Relaxed surfaces of ScTi2N3 (C2/m)

Miller indices refer to the conventional cell with roughly a = 5.3 Å, b = 9.1 Å, c = 5.3 Å, beta = 109.5°. A slab's termination, or an adsorbate's site, needn't be the most stable one. Unless it was free, the lattice is the bulk crystal's, which may come from another functional.

A (131) slab with O added as an adsorbate (24 N, 1 O, 8 Sc and 16 Ti atoms), relaxed in RPBE with the first 24 atoms held:
49
Lattice="6.8875 0 0 2.7786 8.2613 0 0 0 21.5132" pbc="T T F"
Sc 5.86 0.326 6.233
N 3.716 1.005 6.209
N 6.627 2.443 6.218
Sc 4.489 3.117 6.237
N 5.188 5.221 6.206
N 7.938 6.482 6.236
N 3.866 7.896 6.214
N 2.371 3.803 6.253
Ti 1.733 1.741 6.404
Ti 7.284 4.48 6.412
Ti 3.087 5.839 6.427
Ti 5.856 7.217 6.414
N 1.727 1.751 8.349
N 5.819 0.345 8.389
N 4.471 3.065 8.388
N 7.286 4.463 8.356
N 3.071 5.835 8.4
N 5.903 7.246 8.394
Ti 3.827 1.026 8.456
Ti 6.475 2.377 8.466
Ti 2.46 3.772 8.472
Sc 5.178 5.146 8.458
Ti 7.934 6.593 8.463
Sc 3.79 7.922 8.459
Ti 3.055 5.809 10.55
Ti 5.8 0.337 10.57
N 3.81 1.024 10.637
Sc 1.743 1.753 10.585
N 6.501 2.383 10.639
Ti 4.442 3.053 10.564
N 2.459 3.808 10.571
Sc 7.272 4.468 10.594
N 7.935 6.559 10.637
Ti 5.927 7.259 10.571
N 5.123 5.159 10.663
N 3.792 7.884 10.672
Ti 6.529 2.399 12.621
Ti 5.106 5.125 12.614
Ti 3.788 7.901 12.611
N 4.49 3.132 12.736
N 3.15 5.848 12.733
N 5.891 0.358 12.779
Sc 3.76 1.043 12.816
N 1.616 1.671 12.81
N 7.138 4.408 12.803
Sc 7.917 6.508 12.807
N 5.775 7.185 12.761
Ti 2.38 3.767 13.219
O 2.425 3.798 14.872

A (131) slab with O added as an adsorbate (24 N, 1 O, 8 Sc and 16 Ti atoms), relaxed in RPBE with the first 24 atoms held:
49
Lattice="6.8875 0 0 2.7786 8.2613 0 0 0 21.5132" pbc="T T F"
Sc 5.86 0.326 6.233
N 3.716 1.005 6.209
N 6.627 2.443 6.218
Sc 4.489 3.117 6.237
N 5.188 5.221 6.206
N 7.938 6.482 6.236
N 3.866 7.896 6.214
N 2.371 3.803 6.253
Ti 1.733 1.741 6.404
Ti 7.284 4.48 6.412
Ti 3.087 5.839 6.427
Ti 5.856 7.217 6.414
N 1.727 1.751 8.349
N 5.819 0.345 8.389
N 4.471 3.065 8.388
N 7.286 4.463 8.356
N 3.071 5.835 8.4
N 5.903 7.246 8.394
Ti 3.827 1.026 8.456
Ti 6.475 2.377 8.466
Ti 2.46 3.772 8.472
Sc 5.178 5.146 8.458
Ti 7.934 6.593 8.463
Sc 3.79 7.922 8.459
Ti 5.781 0.329 10.603
N 3.819 1.01 10.634
Sc 1.759 1.697 10.584
N 6.518 2.393 10.619
Ti 4.472 2.977 10.565
N 2.452 3.791 10.633
Sc 7.242 4.513 10.592
Ti 3.014 5.873 10.55
N 7.94 6.568 10.636
Ti 5.991 7.276 10.586
N 3.794 7.871 10.635
N 5.114 5.141 10.656
N 6.002 0.407 12.633
Ti 6.572 2.407 12.6
Ti 2.438 3.781 12.615
Ti 5.111 5.136 12.584
N 5.693 7.122 12.615
Ti 3.778 7.865 12.575
N 1.662 1.73 12.816
N 4.46 3.127 12.781
N 7.198 4.409 12.828
N 3.129 5.822 12.768
Sc 3.813 0.919 13.2
Sc 7.844 6.616 13.204
O 7.217 7.902 14.55

A (131) slab (24 N, 8 Sc and 16 Ti atoms), relaxed in RPBE with the first 24 atoms held:
48
Lattice="6.8875 0 0 2.7786 8.2613 0 0 0 21.5132" pbc="T T F"
Sc 5.86 0.326 6.233
N 3.716 1.005 6.209
N 6.627 2.443 6.218
Sc 4.489 3.117 6.237
N 5.188 5.221 6.206
N 7.938 6.482 6.236
N 3.866 7.896 6.214
N 2.371 3.803 6.253
Ti 1.733 1.741 6.404
Ti 7.284 4.48 6.412
Ti 3.087 5.839 6.427
Ti 5.856 7.217 6.414
N 1.727 1.751 8.349
N 5.819 0.345 8.389
N 4.471 3.065 8.388
N 7.286 4.463 8.356
N 3.071 5.835 8.4
N 5.903 7.246 8.394
Ti 3.827 1.026 8.456
Ti 6.475 2.377 8.466
Ti 2.46 3.772 8.472
Sc 5.178 5.146 8.458
Ti 7.934 6.593 8.463
Sc 3.79 7.922 8.459
Ti 4.475 3.028 10.549
Ti 3.062 5.855 10.538
Ti 5.941 7.262 10.546
Ti 5.809 0.345 10.556
N 3.815 1.025 10.624
Sc 1.735 1.709 10.555
N 6.511 2.385 10.62
N 2.453 3.795 10.611
Sc 7.234 4.484 10.557
N 7.94 6.564 10.624
N 5.125 5.167 10.658
N 3.799 7.879 10.664
Ti 6.56 2.411 12.601
Ti 2.44 3.797 12.586
Ti 5.128 5.151 12.601
Ti 3.792 7.882 12.609
N 5.916 0.365 12.803
Sc 3.772 1.044 12.785
N 1.658 1.733 12.799
N 4.475 3.149 12.772
N 7.226 4.411 12.806
N 3.154 5.829 12.76
Sc 7.924 6.515 12.778
N 5.786 7.187 12.796

A (10-1) slab with O added as an adsorbate (24 N, 1 O, 8 Sc and 16 Ti atoms), relaxed in RPBE with the first 24 atoms held:
49
Lattice="6.161 0 0 0 9.223 0 0 0 21.5037" pbc="T T F"
N 1.623 0 6.229
N 4.538 0 6.217
Sc 0.002 1.563 6.231
N 1.579 3.11 6.202
N 4.585 3.111 6.225
N 1.579 6.113 6.202
N 4.585 6.112 6.225
Sc 0.002 7.66 6.231
Ti 3.094 1.539 6.396
Ti 3.087 4.611 6.417
Ti 6.12 4.611 6.412
Ti 3.094 7.684 6.396
N 3.094 1.512 8.348
N 3.094 7.711 8.348
Ti 1.479 0 8.44
N 6.133 1.516 8.381
Ti 4.637 3.058 8.448
N 3.126 4.611 8.392
N 6.106 4.611 8.408
Ti 4.637 6.165 8.448
N 6.133 7.707 8.381
Ti 4.663 0 8.476
Sc 1.515 3.064 8.453
Sc 1.515 6.159 8.453
Ti 6.097 4.611 10.54
N 1.462 0 10.625
N 4.667 0 10.56
Sc 3.103 1.521 10.582
Ti 6.098 1.521 10.559
N 4.625 3.092 10.633
Ti 3.123 4.611 10.566
N 4.625 6.131 10.633
Sc 3.103 7.702 10.582
Ti 6.098 7.703 10.559
N 1.506 3.095 10.667
N 1.506 6.128 10.667
Ti 1.441 0 12.609
Ti 1.517 3.067 12.612
Ti 1.517 6.155 12.612
N 0.015 1.517 12.731
N 0.015 7.706 12.731
N 2.951 1.543 12.805
Sc 4.602 3.053 12.799
N 0.05 4.611 12.776
N 2.976 4.611 12.753
Sc 4.602 6.17 12.799
N 2.951 7.68 12.805
Ti 4.537 0 13.221
O 4.596 0 14.872

A (10-1) slab with O added as an adsorbate (24 N, 1 O, 8 Sc and 16 Ti atoms), relaxed in RPBE with the first 24 atoms held:
49
Lattice="6.161 0 0 0 9.223 0 0 0 21.5037" pbc="T T F"
N 1.623 0 6.229
N 4.538 0 6.217
Sc 0.002 1.563 6.231
N 1.579 3.11 6.202
N 4.585 3.111 6.225
N 1.579 6.113 6.202
N 4.585 6.112 6.225
Sc 0.002 7.66 6.231
Ti 3.094 1.539 6.396
Ti 3.087 4.611 6.417
Ti 6.12 4.611 6.412
Ti 3.094 7.684 6.396
N 3.094 1.512 8.348
N 3.094 7.711 8.348
Ti 1.479 0 8.44
N 6.133 1.516 8.381
Ti 4.637 3.058 8.448
N 3.126 4.611 8.392
N 6.106 4.611 8.408
Ti 4.637 6.165 8.448
N 6.133 7.707 8.381
Ti 4.663 0 8.476
Sc 1.515 3.064 8.453
Sc 1.515 6.159 8.453
N 1.468 0 10.64
N 4.649 0 10.627
Sc 3.101 1.564 10.586
Ti 6.09 1.57 10.573
N 1.497 3.081 10.634
N 4.626 3.102 10.626
Ti 3.176 4.611 10.595
Ti 6.067 4.611 10.557
N 1.497 6.142 10.634
N 4.626 6.121 10.626
Sc 3.101 7.659 10.586
Ti 6.09 7.652 10.573
Ti 1.524 0 12.612
Ti 4.639 0 12.627
Ti 1.475 3.082 12.57
N 0.127 4.611 12.622
N 2.876 4.611 12.592
Ti 1.475 6.142 12.57
N 2.997 1.498 12.83
N 6.15 1.506 12.782
N 2.996 7.723 12.83
N 6.15 7.716 12.782
Sc 4.564 3.181 13.207
Sc 4.564 6.04 13.206
O 4.562 4.61 14.552

A (10-1) slab (24 N, 8 Sc and 16 Ti atoms), relaxed in RPBE with the first 24 atoms held:
48
Lattice="6.161 0 0 0 9.223 0 0 0 21.5037" pbc="T T F"
N 1.623 0 6.229
N 4.538 0 6.217
Sc 0.002 1.563 6.231
N 1.579 3.11 6.202
N 4.585 3.111 6.225
N 1.579 6.113 6.202
N 4.585 6.112 6.225
Sc 0.002 7.66 6.231
Ti 3.094 1.539 6.396
Ti 3.087 4.611 6.417
Ti 6.12 4.611 6.412
Ti 3.094 7.684 6.396
N 3.094 1.512 8.348
N 3.094 7.711 8.348
Ti 1.479 0 8.44
N 6.133 1.516 8.381
Ti 4.637 3.058 8.448
N 3.126 4.611 8.392
N 6.106 4.611 8.408
Ti 4.637 6.165 8.448
N 6.133 7.707 8.381
Ti 4.663 0 8.476
Sc 1.515 3.064 8.453
Sc 1.515 6.159 8.453
Sc 3.081 1.546 10.547
Ti 6.095 4.611 10.524
Sc 3.081 7.677 10.547
N 1.472 0 10.609
N 4.653 0 10.593
Ti 6.122 1.553 10.553
N 4.624 3.095 10.621
Ti 3.115 4.611 10.559
N 4.624 6.128 10.621
Ti 6.122 7.67 10.553
N 1.503 3.099 10.653
N 1.503 6.124 10.653
Ti 1.515 0 12.584
Ti 4.639 0 12.589
Ti 1.503 3.075 12.604
Ti 1.503 6.148 12.604
N 0.012 1.5 12.777
N 3.018 1.5 12.801
Sc 4.592 3.049 12.769
N 0.058 4.611 12.785
N 2.973 4.611 12.773
Sc 4.592 6.174 12.769
N 0.012 7.723 12.777
N 3.018 7.723 12.801
